Relaxed point defects in FeIr4 (I4/m)

Each is one defect in a periodic cell, named by the atoms that it adds and removes. Nearby atoms may have rearranged, and its site needn't be the most stable one. Unless it was free, the lattice is the bulk crystal's, which may come from another functional.

Bi in place of one Fe atom (BiFe11Ir48, net moment 3.3 μB), relaxed in r2SCAN:
60
Lattice="-6.0006 -6.0093 -3.8312 -9.0211 3.0248 1.9156 3.0003 3.0047 -9.5781" pbc="T T T"
Ir -3.636 -1.13 -11.435
Ir -5.387 -1.793 -9.565
Ir -7.803 -0.609 -9.575
Ir -1.788 -0.604 -9.562
Ir -4.21 0.639 -9.564
Ir -6.632 1.808 -9.583
Ir -0.626 1.817 -9.57
Fe -3.011 3.014 -9.575
Ir -10.158 0.657 -9.52
Ir -4.787 -3.609 -7.672
Ir -7.21 -2.362 -7.674
Ir -9.623 -1.193 -7.652
Ir -3.615 -1.188 -7.664
Fe -12.013 0.023 -7.662
Fe -6.005 0.018 -7.659
Ir -2.392 1.207 -7.653
Ir -4.815 2.396 -7.66
Ir -7.28 3.559 -7.661
Ir -1.198 3.628 -7.654
Ir -3.564 4.778 -7.659
Ir -8.391 1.183 -7.643
Ir 1.139 2.367 -7.6
Ir -6.64 -4.136 -5.807
Fe -2.998 -2.998 -5.757
Ir -11.391 -1.791 -5.763
Ir -5.389 -1.787 -5.758
Ir -1.794 -0.612 -5.751
Ir -4.213 0.633 -5.752
Fe -9.008 -2.993 -5.748
Ir -7.808 -0.613 -5.742
Ir -10.227 0.632 -5.743
Ir -6.632 1.807 -5.735
Ir -0.631 1.811 -5.731
Fe -9.024 3.018 -5.737
Fe -3.013 3.013 -5.745
Ir -5.382 4.156 -5.686
Ir -13.161 -2.346 -3.893
Ir -3.63 -1.163 -3.851
Ir -8.457 -4.758 -3.835
Ir -10.824 -3.608 -3.84
Ir -4.741 -3.539 -3.833
Ir -7.206 -2.376 -3.834
Ir -9.63 -1.187 -3.84
Fe -6.016 0.002 -3.835
Fe -0.008 -0.003 -3.832
Ir -8.406 1.208 -3.83
Ir -2.398 1.213 -3.841
Ir -4.812 2.382 -3.819
Ir -7.235 3.629 -3.822
Ir -1.863 -0.637 -1.974
Fe -9.01 -2.994 -1.919
Fe -3 -3.005 -1.916
Ir -11.395 -1.797 -1.924
Ir -5.39 -1.788 -1.911
Ir -7.811 -0.619 -1.93
Ir -10.233 0.624 -1.932
Ir -4.219 0.63 -1.919
Ir -6.635 1.814 -1.929
Ir -8.385 1.15 -0.058
Bi 0 0 0

Bi in place of one Ir atom (BiFe12Ir47, net moment 0.1 μB), relaxed in r2SCAN:
60
Lattice="-6.0006 -6.0093 -3.8312 -9.0211 3.0248 1.9156 3.0003 3.0047 -9.5781" pbc="T T T"
Fe -5.998 0.008 -11.492
Ir -3.66 -1.201 -11.439
Ir -5.399 -1.8 -9.56
Ir -7.804 -0.607 -9.567
Ir -1.791 -0.605 -9.585
Ir -4.211 0.639 -9.569
Ir -6.618 1.826 -9.566
Ir -0.611 1.825 -9.563
Fe -3.008 3.025 -9.567
Ir -10.207 0.597 -9.518
Fe -8.94 3.05 -9.482
Ir -4.792 -3.619 -7.656
Ir -7.211 -2.383 -7.669
Ir -9.619 -1.191 -7.656
Ir -3.611 -1.179 -7.67
Fe -12.016 0.02 -7.657
Fe -6.013 0.023 -7.664
Ir -8.391 1.214 -7.653
Ir -2.384 1.213 -7.66
Ir -4.797 2.409 -7.651
Ir -1.203 3.637 -7.656
Ir -3.628 4.844 -7.659
Fe -6.064 5.934 -7.657
Ir 1.208 2.388 -7.646
Ir -7.217 3.633 -7.643
Ir -6.658 -4.204 -5.791
Ir -11.395 -1.788 -5.76
Ir -5.415 -1.733 -5.815
Ir -7.813 -0.6 -5.75
Ir -1.786 -0.608 -5.753
Ir -10.223 0.647 -5.761
Ir -0.618 1.815 -5.75
Fe -3.008 3.024 -5.757
Fe -9.015 -2.986 -5.745
Ir -4.197 0.635 -5.745
Ir -6.623 1.816 -5.739
Fe -9.016 3.026 -5.747
Ir -5.398 4.208 -5.731
Ir -13.208 -2.415 -3.892
Fe -11.938 0.046 -3.926
Ir -8.381 -4.804 -3.827
Ir -10.801 -3.615 -3.841
Bi -4.78 -3.61 -3.832
Ir -7.307 -2.36 -3.832
Ir -9.645 -1.161 -3.843
Ir -3.594 -1.157 -3.838
Fe -6.005 -0.002 -3.825
Ir -8.398 1.215 -3.831
Ir -2.396 1.219 -3.847
Ir -4.802 2.396 -3.83
Ir -7.225 3.636 -3.831
Ir -11.318 -1.844 -1.913
Ir -7.822 -0.604 -1.913
Ir -1.793 -0.614 -1.914
Ir -10.238 0.631 -1.914
Ir -4.199 0.628 -1.918
Ir -6.624 1.807 -1.928
Fe -9.016 3.021 -1.916
Ir -5.414 -1.736 -1.848
Ir -8.4 1.202 -0.002

Al in place of one Fe atom (AlFe11Ir48, net moment 3.6 μB), relaxed in r2SCAN:
60
Lattice="-6.0006 -6.0093 -3.8312 -9.0211 3.0248 1.9156 3.0003 3.0047 -9.5781" pbc="T T T"
Ir -3.616 -1.181 -11.487
Ir -5.383 -1.8 -9.574
Ir -7.806 -0.608 -9.574
Ir -1.791 -0.613 -9.576
Ir -10.208 0.639 -9.572
Ir -4.21 0.63 -9.575
Ir -6.629 1.822 -9.579
Ir -0.618 1.815 -9.576
Ir -4.792 -3.617 -7.659
Ir -7.208 -2.373 -7.662
Ir -9.629 -1.182 -7.661
Ir -3.616 -1.189 -7.662
Fe -12.016 0.022 -7.661
Fe -6.004 0.017 -7.659
Ir -8.397 1.209 -7.657
Ir -2.387 1.206 -7.659
Ir -4.806 2.403 -7.663
Ir 1.189 2.389 -7.654
Ir -7.228 3.63 -7.662
Ir -1.202 3.631 -7.66
Ir -3.619 4.828 -7.66
Ir -6.617 -4.186 -5.75
Fe -9.004 -2.991 -5.743
Fe -2.996 -3.001 -5.747
Ir -11.395 -1.789 -5.748
Ir -5.382 -1.799 -5.745
Ir -7.803 -0.606 -5.744
Ir -1.792 -0.612 -5.747
Ir -10.221 0.637 -5.743
Ir -4.21 0.631 -5.747
Ir -6.63 1.823 -5.746
Ir -0.618 1.814 -5.742
Fe -9.018 3.026 -5.743
Fe -3.008 3.017 -5.747
Ir -5.396 4.211 -5.741
Ir -8.393 -4.803 -3.831
Ir -10.811 -3.607 -3.83
Ir -4.785 -3.605 -3.828
Ir -13.202 -2.364 -3.837
Ir -7.207 -2.378 -3.828
Ir -9.626 -1.182 -3.832
Ir -3.616 -1.184 -3.833
Fe -6.008 0.009 -3.831
Ir -8.396 1.214 -3.828
Ir -2.384 1.207 -3.83
Ir -4.805 2.399 -3.829
Ir -7.221 3.642 -3.832
Al -15.017 -2.982 -1.914
Fe -9.006 -2.995 -1.915
Ir -11.395 -1.79 -1.915
Ir -5.384 -1.798 -1.912
Ir -7.803 -0.604 -1.915
Ir -1.804 -0.614 -1.919
Ir -10.222 0.637 -1.915
Ir -4.208 0.633 -1.917
Ir -6.63 1.825 -1.916
Fe -9.017 3.027 -1.914
Fe -12.018 0.022 0
Fe -6.008 0.015 0.002
Ir -8.397 1.207 -0.004

Al in place of one Ir atom (AlFe12Ir47, net moment 0.4 μB), relaxed in r2SCAN:
60
Lattice="-6.0006 -6.0093 -3.8312 -9.0211 3.0248 1.9156 3.0003 3.0047 -9.5781" pbc="T T T"
Ir -3.622 -1.195 -11.499
Fe -3 -3.005 -9.581
Ir -5.394 -1.804 -9.576
Ir -7.814 -0.594 -9.577
Ir -1.807 -0.621 -9.589
Ir -10.229 0.648 -9.583
Ir -4.212 0.628 -9.583
Ir -6.626 1.825 -9.576
Ir -0.621 1.816 -9.576
Fe 2.985 2.989 -9.578
Fe -9.001 3.034 -9.548
Ir -4.804 -3.625 -7.653
Ir -7.205 -2.382 -7.667
Ir -9.628 -1.181 -7.66
Ir -3.619 -1.189 -7.663
Fe -6.009 0.004 -7.655
Ir -8.397 1.216 -7.663
Ir -2.392 1.202 -7.662
Ir -4.801 2.401 -7.656
Ir 1.203 2.387 -7.659
Ir -7.219 3.64 -7.656
Ir -1.216 3.635 -7.66
Ir -3.636 4.848 -7.663
Fe -9.016 -2.986 -5.75
Ir -10.224 0.638 -5.754
Ir -0.619 1.81 -5.753
Fe -9.02 3.022 -5.751
Fe -3.012 3.018 -5.752
Ir -6.619 -4.196 -5.74
Ir -11.402 -1.789 -5.747
Ir -5.385 -1.814 -5.745
Ir -7.8 -0.607 -5.747
Ir -1.791 -0.616 -5.748
Ir -4.2 0.616 -5.731
Ir -6.626 1.817 -5.746
Ir -5.401 4.218 -5.743
Fe -11.992 0.026 -3.859
Ir -8.394 -4.805 -3.831
Ir -10.815 -3.607 -3.835
Al -4.811 -3.584 -3.832
Ir -13.231 -2.361 -3.828
Ir -7.249 -2.387 -3.832
Ir -9.639 -1.176 -3.836
Ir -3.606 -1.225 -3.832
Fe -6.006 -0.003 -3.822
Ir -8.4 1.209 -3.83
Ir -2.391 1.214 -3.834
Ir -4.803 2.401 -3.832
Ir -7.223 3.637 -3.831
Fe -9.027 -2.988 -1.918
Ir -11.416 -1.783 -1.914
Ir -5.387 -1.817 -1.917
Ir -7.809 -0.61 -1.917
Ir -1.794 -0.616 -1.915
Ir -10.228 0.635 -1.916
Ir -4.209 0.613 -1.926
Ir -6.631 1.815 -1.92
Fe -9.017 3.026 -1.91
Fe -6.007 0.003 -0.006
Ir -8.399 1.209 0.001

Ge in place of one Fe atom (Fe11GeIr48, net moment 3.5 μB), relaxed in r2SCAN:
60
Lattice="-6.0006 -6.0093 -3.8312 -9.0211 3.0248 1.9156 3.0003 3.0047 -9.5781" pbc="T T T"
Ir -3.62 -1.173 -11.476
Ir -5.384 -1.799 -9.572
Ir -7.804 -0.607 -9.571
Ir -1.791 -0.611 -9.572
Ir -10.201 0.642 -9.561
Ir -4.208 0.629 -9.576
Ir -6.628 1.82 -9.579
Ir -0.619 1.815 -9.574
Ir -4.792 -3.615 -7.661
Ir -7.207 -2.375 -7.659
Ir -9.627 -1.182 -7.656
Ir -3.616 -1.188 -7.662
Fe -12.015 0.022 -7.654
Fe -6.005 0.016 -7.66
Ir -8.397 1.211 -7.659
Ir -2.388 1.206 -7.658
Ir -4.805 2.4 -7.662
Ir -7.233 3.622 -7.662
Ir -1.208 3.634 -7.658
Ir -3.614 4.823 -7.66
Ir 1.182 2.387 -7.644
Ir -6.621 -4.179 -5.76
Fe -9.005 -2.993 -5.744
Fe -2.996 -3 -5.748
Ir -11.396 -1.789 -5.746
Ir -5.382 -1.796 -5.746
Ir -7.803 -0.606 -5.745
Ir -1.792 -0.612 -5.748
Ir -10.221 0.637 -5.742
Ir -4.21 0.631 -5.746
Ir -6.63 1.82 -5.744
Ir -0.617 1.814 -5.745
Fe -9.017 3.025 -5.743
Fe -3.007 3.018 -5.746
Ir -5.392 4.203 -5.731
Ir -8.4 -4.797 -3.831
Ir -10.805 -3.609 -3.832
Ir -4.78 -3.597 -3.828
Ir -13.194 -2.362 -3.847
Ir -7.208 -2.375 -3.829
Ir -9.626 -1.182 -3.832
Ir -3.616 -1.186 -3.831
Fe -6.008 0.009 -3.831
Fe 0.002 0.002 -3.835
Ir -8.397 1.213 -3.829
Ir -2.386 1.207 -3.835
Ir -4.806 2.4 -3.831
Ir -7.222 3.64 -3.83
Ge -15.017 -2.982 -1.914
Fe -9.007 -2.995 -1.916
Ir -11.394 -1.79 -1.916
Ir -5.385 -1.796 -1.911
Ir -7.804 -0.603 -1.914
Ir -1.811 -0.618 -1.929
Ir -10.223 0.635 -1.919
Ir -4.209 0.632 -1.92
Ir -6.629 1.824 -1.919
Fe -12.017 0.022 0.001
Fe -6.007 0.014 0.002
Ir -8.393 1.198 -0.015

Ge in place of one Ir atom (Fe12GeIr47, net moment 0.4 μB), relaxed in r2SCAN:
60
Lattice="-6.0006 -6.0093 -3.8312 -9.0211 3.0248 1.9156 3.0003 3.0047 -9.5781" pbc="T T T"
Ir -3.631 -1.193 -11.492
Fe -2.999 -3.003 -9.581
Ir -5.393 -1.802 -9.579
Ir -7.811 -0.597 -9.575
Ir -1.805 -0.617 -9.586
Ir -4.213 0.629 -9.579
Ir -10.224 0.65 -9.587
Ir -6.624 1.826 -9.572
Ir -0.62 1.817 -9.574
Fe -8.991 3.033 -9.537
Ir -4.803 -3.623 -7.656
Ir -7.211 -2.385 -7.671
Ir -9.631 -1.173 -7.67
Ir -3.618 -1.188 -7.663
Fe -6.01 0.002 -7.654
Ir -8.396 1.217 -7.661
Ir -2.391 1.203 -7.66
Ir -4.8 2.4 -7.653
Ir 1.203 2.387 -7.658
Ir -7.219 3.64 -7.654
Ir -1.214 3.635 -7.66
Ir -3.632 4.844 -7.662
Fe -6.041 6.006 -7.663
Fe -9.017 -2.986 -5.751
Ir -11.4 -1.786 -5.75
Ir -5.398 -1.8 -5.762
Ir -7.805 -0.604 -5.75
Ir -10.223 0.64 -5.756
Ir -0.621 1.809 -5.752
Fe -3.013 3.016 -5.751
Ir -6.63 -4.197 -5.748
Ir -1.793 -0.617 -5.747
Ir -4.202 0.614 -5.729
Ir -6.625 1.818 -5.745
Fe -9.02 3.024 -5.749
Ir -5.402 4.217 -5.743
Fe -11.982 0.025 -3.872
Ir -8.396 -4.805 -3.832
Ir -10.812 -3.61 -3.839
Ge -4.802 -3.598 -3.834
Ir -13.226 -2.359 -3.826
Ir -7.258 -2.379 -3.833
Ir -3.614 -1.251 -3.833
Ir -9.634 -1.175 -3.839
Fe -6.009 0.003 -3.823
Ir -8.398 1.212 -3.83
Ir -2.394 1.204 -3.831
Ir -4.803 2.401 -3.832
Ir -7.223 3.638 -3.83
Fe -9.023 -2.987 -1.918
Ir -11.385 -1.8 -1.915
Ir -5.398 -1.802 -1.901
Ir -7.81 -0.605 -1.914
Ir -1.797 -0.619 -1.914
Ir -10.225 0.633 -1.915
Ir -4.212 0.613 -1.927
Ir -6.634 1.826 -1.913
Fe -9.018 3.025 -1.91
Fe -6.007 0.003 -0.005
Ir -8.4 1.208 0.003

Re in place of one Fe atom (Fe11Ir48Re, net moment 3.6 μB), relaxed in r2SCAN:
60
Lattice="-6.0006 -6.0093 -3.8312 -9.0211 3.0248 1.9156 3.0003 3.0047 -9.5781" pbc="T T T"
Ir -3.611 -1.203 -11.497
Fe -6.009 0.008 -11.493
Fe -3 -3.005 -9.565
Ir -5.389 -1.807 -9.577
Ir -7.806 -0.601 -9.585
Ir -1.802 -0.617 -9.577
Ir -10.23 0.629 -9.578
Ir -4.216 0.632 -9.571
Ir -6.63 1.82 -9.573
Ir -0.632 1.806 -9.579
Ir -4.802 -3.621 -7.663
Ir -7.215 -2.372 -7.674
Ir -9.632 -1.187 -7.665
Ir -3.624 -1.193 -7.663
Fe -6.01 0.014 -7.662
Fe 0.001 0 -7.663
Ir -8.4 1.206 -7.653
Ir -2.391 1.202 -7.66
Ir -4.805 2.394 -7.658
Ir 1.213 2.394 -7.659
Ir -7.227 3.63 -7.663
Ir -1.203 3.624 -7.668
Ir -3.624 4.83 -7.663
Ir -11.395 -1.788 -5.753
Ir -7.809 -0.605 -5.752
Ir -6.613 -4.207 -5.744
Fe -9.009 -2.997 -5.747
Fe -3.001 -3.005 -5.747
Ir -5.395 -1.799 -5.747
Ir -1.798 -0.616 -5.747
Ir -10.223 0.636 -5.747
Ir -4.212 0.625 -5.742
Ir -6.627 1.819 -5.747
Ir -0.627 1.809 -5.741
Fe -3.012 3.017 -5.747
Ir -5.409 4.228 -5.75
Ir -8.398 -4.81 -3.831
Ir -10.818 -3.604 -3.826
Ir -4.794 -3.61 -3.831
Ir -13.234 -2.373 -3.834
Ir -7.216 -2.374 -3.836
Ir -9.63 -1.182 -3.833
Ir -3.621 -1.186 -3.841
Fe -6.011 0.006 -3.832
Fe 0 0.001 -3.844
Ir -8.397 1.213 -3.831
Ir -2.389 1.207 -3.828
Ir -4.806 2.392 -3.819
Ir -7.219 3.642 -3.83
Fe -3 -3.005 -1.916
Ir -11.389 -1.786 -1.915
Ir -5.391 -1.8 -1.921
Ir -7.806 -0.612 -1.923
Ir -1.791 -0.609 -1.916
Ir -10.219 0.637 -1.917
Ir -4.216 0.621 -1.908
Ir -6.632 1.828 -1.917
Fe -6.012 0.013 0
Re 0 0 0
Ir -8.41 1.223 0.003

Re in place of one Ir atom (Fe12Ir47Re, net moment 0.3 μB), relaxed in r2SCAN:
60
Lattice="-6.0006 -6.0093 -3.8312 -9.0211 3.0248 1.9156 3.0003 3.0047 -9.5781" pbc="T T T"
Ir -3.613 -1.193 -11.498
Fe -5.99 0.002 -11.492
Fe 0.001 0.011 -11.485
Fe -3.002 -3.005 -9.57
Ir -5.39 -1.802 -9.576
Ir -7.806 -0.593 -9.596
Ir -1.796 -0.614 -9.578
Ir -10.199 0.646 -9.584
Ir -4.211 0.627 -9.579
Ir -6.642 1.824 -9.605
Ir -0.619 1.815 -9.58
Fe -3.01 3.017 -9.573
Ir -4.798 -3.617 -7.657
Ir -7.205 -2.39 -7.651
Ir -9.622 -1.176 -7.664
Ir -3.62 -1.19 -7.664
Fe -6.007 0.013 -7.661
Ir -8.391 1.216 -7.661
Ir -2.387 1.203 -7.662
Ir -4.803 2.391 -7.651
Ir 1.204 2.39 -7.661
Ir -7.214 3.64 -7.665
Ir -1.213 3.624 -7.662
Ir -3.636 4.838 -7.662
Fe -3 -2.992 -5.753
Ir -7.795 -0.6 -5.757
Fe -3.01 3.017 -5.751
Ir -6.611 -4.197 -5.737
Fe -9.007 -2.994 -5.743
Ir -11.389 -1.789 -5.746
Ir -5.386 -1.803 -5.738
Ir -1.793 -0.61 -5.749
Ir -10.217 0.636 -5.745
Ir -4.208 0.625 -5.741
Ir -6.627 1.827 -5.744
Ir -0.618 1.818 -5.747
Fe -9.015 3.023 -5.746
Ir -5.397 4.222 -5.744
Ir -8.391 -4.804 -3.831
Ir -10.809 -3.598 -3.811
Ir -4.758 -3.62 -3.828
Ir -13.197 -2.357 -3.822
Ir -7.232 -2.373 -3.833
Ir -9.645 -1.179 -3.805
Ir -3.62 -1.186 -3.831
Fe -6.01 0.01 -3.831
Fe 0.002 0.007 -3.833
Ir -8.4 1.216 -3.828
Ir -2.384 1.202 -3.828
Ir -4.803 2.406 -3.829
Ir -7.219 3.643 -3.824
Fe -15.017 -2.982 -1.918
Re -11.392 -1.808 -1.911
Ir -5.39 -1.805 -1.917
Ir -7.802 -0.594 -1.913
Ir -1.791 -0.611 -1.912
Ir -10.235 0.631 -1.916
Ir -4.208 0.618 -1.924
Ir -6.626 1.83 -1.912
Ir -8.398 1.215 0.004
